Relaxed surfaces of LiKNa2Si2Ge2 (Pnma)

Miller indices refer to the conventional cell with roughly a = 7.4 Å, b = 9.4 Å, c = 11.2 Å. A slab's termination, or an adsorbate's site, needn't be the most stable one. Unless it was free, the lattice is the bulk crystal's, which may come from another functional.

A (001) slab (8 Ge, 4 K, 4 Li, 8 Na and 8 Si atoms), relaxed in r2SCAN:
32
Lattice="7.3086 0 0 0 9.3587 0 0 0 25.7276" pbc="T T F"
Na 2.233 5.129 8.061
Na 2.233 8.909 8.061
K 4.916 2.34 8.607
Si 7.232 7.019 8.741
Si 1.176 2.34 8.898
Ge 5.114 5.766 8.947
Ge 5.114 8.272 8.947
Li 7.265 4.718 10.036
Li 7.265 9.32 10.036
Ge 2.265 1.092 10.773
Ge 2.265 3.588 10.773
Si 6.069 7.019 10.924
Si 0.126 2.34 11.114
K 2.574 7.019 11.282
Na 4.963 0.568 12.096
Na 4.963 4.112 12.096
Na 1.309 0.568 13.631
Na 1.309 4.112 13.631
K 6.228 7.019 14.446
Si 3.78 2.34 14.613
Si 2.415 7.019 14.803
Ge 5.919 1.092 14.954
Ge 5.919 3.588 14.954
Li 3.611 4.718 15.691
Li 3.611 9.32 15.691
Si 4.83 2.34 16.83
Ge 1.46 5.766 16.78
Ge 1.46 8.272 16.78
Si 3.578 7.019 16.986
K 1.262 2.34 17.121
Na 5.887 5.129 17.667
Na 5.887 8.909 17.667

A (101) slab (16 Ge, 8 K, 8 Li, 16 Na and 16 Si atoms), relaxed in r2SCAN:
64
Lattice="9.3587 0 0 0 13.7561 0 0 0 28.0197" pbc="T T F"
Na 4.598 2.043 8.223
Na 6.92 7.433 8.232
K 2.17 9.93 8.368
Ge 5.65 10.424 8.63
Ge 8.125 10.544 8.598
Ge 5.745 4.744 9.264
Ge 8.257 4.847 9.253
Si 7.14 2.662 9.46
K 2.325 5.354 9.553
Na 8.948 13.635 9.583
Si 2.432 1.761 10.298
Si 6.992 9.197 10.431
Na 4.053 12.817 10.376
Si 6.844 11.562 10.541
Li 0.044 3 10.756
Li 4.687 3.067 11.026
Li 4.603 9.857 10.994
Li 9.236 10.313 11.011
Si 7.019 4.179 11.37
Si 2.316 8.347 11.361
Na 8.757 6.95 11.606
Na 5.295 6.827 11.724
Si 2.312 10.771 11.716
Ge 1.068 1.023 12.233
Si 2.274 3.228 12.279
K 6.947 0.634 12.457
Ge 3.565 1.122 12.461
Ge 0.988 9.289 13.23
Ge 3.504 9.282 13.346
K 6.943 9.681 13.84
Na 8.76 3.651 13.932
Na 0.589 12.237 13.917
Na 5.268 3.626 14.103
Na 4.08 12.212 14.087
K 2.263 6.182 14.179
Ge 8.183 6.581 14.674
Ge 5.667 6.574 14.79
Ge 8.245 0.985 15.559
K 2.267 1.473 15.562
Si 6.953 12.635 15.74
Ge 5.747 1.084 15.786
Si 6.991 5.092 16.303
Na 0.616 9.036 16.296
Na 4.078 8.913 16.414
Si 6.995 7.516 16.659
Si 2.34 11.684 16.65
Li 4.557 5.55 17.008
Li 9.282 6.006 17.026
Li 0.008 12.796 16.993
Li 4.723 12.863 17.264
Si 2.165 4.301 17.478
Na 8.732 3.046 17.643
Si 2.313 6.666 17.589
Si 7.112 0.346 17.721
Na 4.269 2.228 18.437
K 7.004 10.509 18.467
Si 2.461 13.201 18.559
Ge 3.578 11.016 18.767
Ge 1.066 11.119 18.756
Ge 3.446 5.319 19.422
Ge 0.971 5.439 19.389
K 6.85 5.933 19.651
Na 9.277 0.064 19.796
Na 2.241 8.43 19.788

A (011) slab (16 Ge, 8 K, 8 Li, 16 Na and 16 Si atoms), relaxed in r2SCAN:
64
Lattice="7.3086 0 0 0 14.9466 0 0 0 30.1541" pbc="T T F"
Li 3.237 13.98 7.405
K 4.83 8.291 8.732
K 6.24 1.035 8.787
Ge 2.151 6.115 8.799
Si 2.418 0.856 8.933
Ge 1.306 13.514 8.882
Si 1.171 8.334 9.025
Na 6.174 12.141 9.93
Na 4.72 4.878 9.976
Si 3.55 13.854 9.993
Si 0.143 6.454 10.211
Na 1.407 3.611 10.372
Na 2.283 10.87 10.392
Ge 1.485 14.818 11.013
Ge 2.323 7.397 11.064
Li 3.663 1.29 11.348
Li 0.086 8.787 11.41
Ge 5.928 2.592 11.748
Ge 5.082 10.096 11.802
Na 5.025 6.864 12.423
Si 3.765 3.617 12.529
Na 6.024 14.271 12.465
Si 7.228 11.178 12.574
Na 1.313 5.591 13.22
Na 2.386 12.999 13.289
Ge 5.911 4.147 13.702
Ge 5.064 11.675 13.761
Si 4.812 1.9 13.895
Si 6.195 9.459 13.943
K 1.157 1.774 13.996
K 2.533 9.234 14.012
Li 3.663 4.221 15.053
Li 0.008 11.746 15.101
K 6.188 6.733 16.142
Si 2.54 6.507 16.211
K 4.811 14.192 16.158
Si 1.158 14.066 16.259
Ge 1.41 4.291 16.393
Ge 2.256 11.82 16.453
Na 6.04 2.967 16.865
Na 4.968 10.375 16.934
Si 3.574 4.788 17.58
Si 0.111 12.349 17.625
Na 2.37 1.695 17.69
Na 1.371 9.102 17.731
Ge 1.427 5.87 18.352
Ge 2.274 13.374 18.406
Li 3.741 7.18 18.744
Li 0.009 14.676 18.806
Ge 5.139 1.148 19.141
Ge 5.977 8.57 19.09
Na 5.937 5.096 19.763
Na 5.061 12.355 19.782
Si 3.797 9.513 19.943
Si 7.204 2.112 20.161
Na 2.519 3.826 20.224
Na 1.066 11.089 20.178
Si 4.826 7.633 21.129
Si 6.072 0.164 21.221
Ge 4.96 2.453 21.272
K 1.175 7.676 21.422
Ge 5.805 9.852 21.355
K 2.586 14.931 21.368
Li 6.891 1.986 22.749
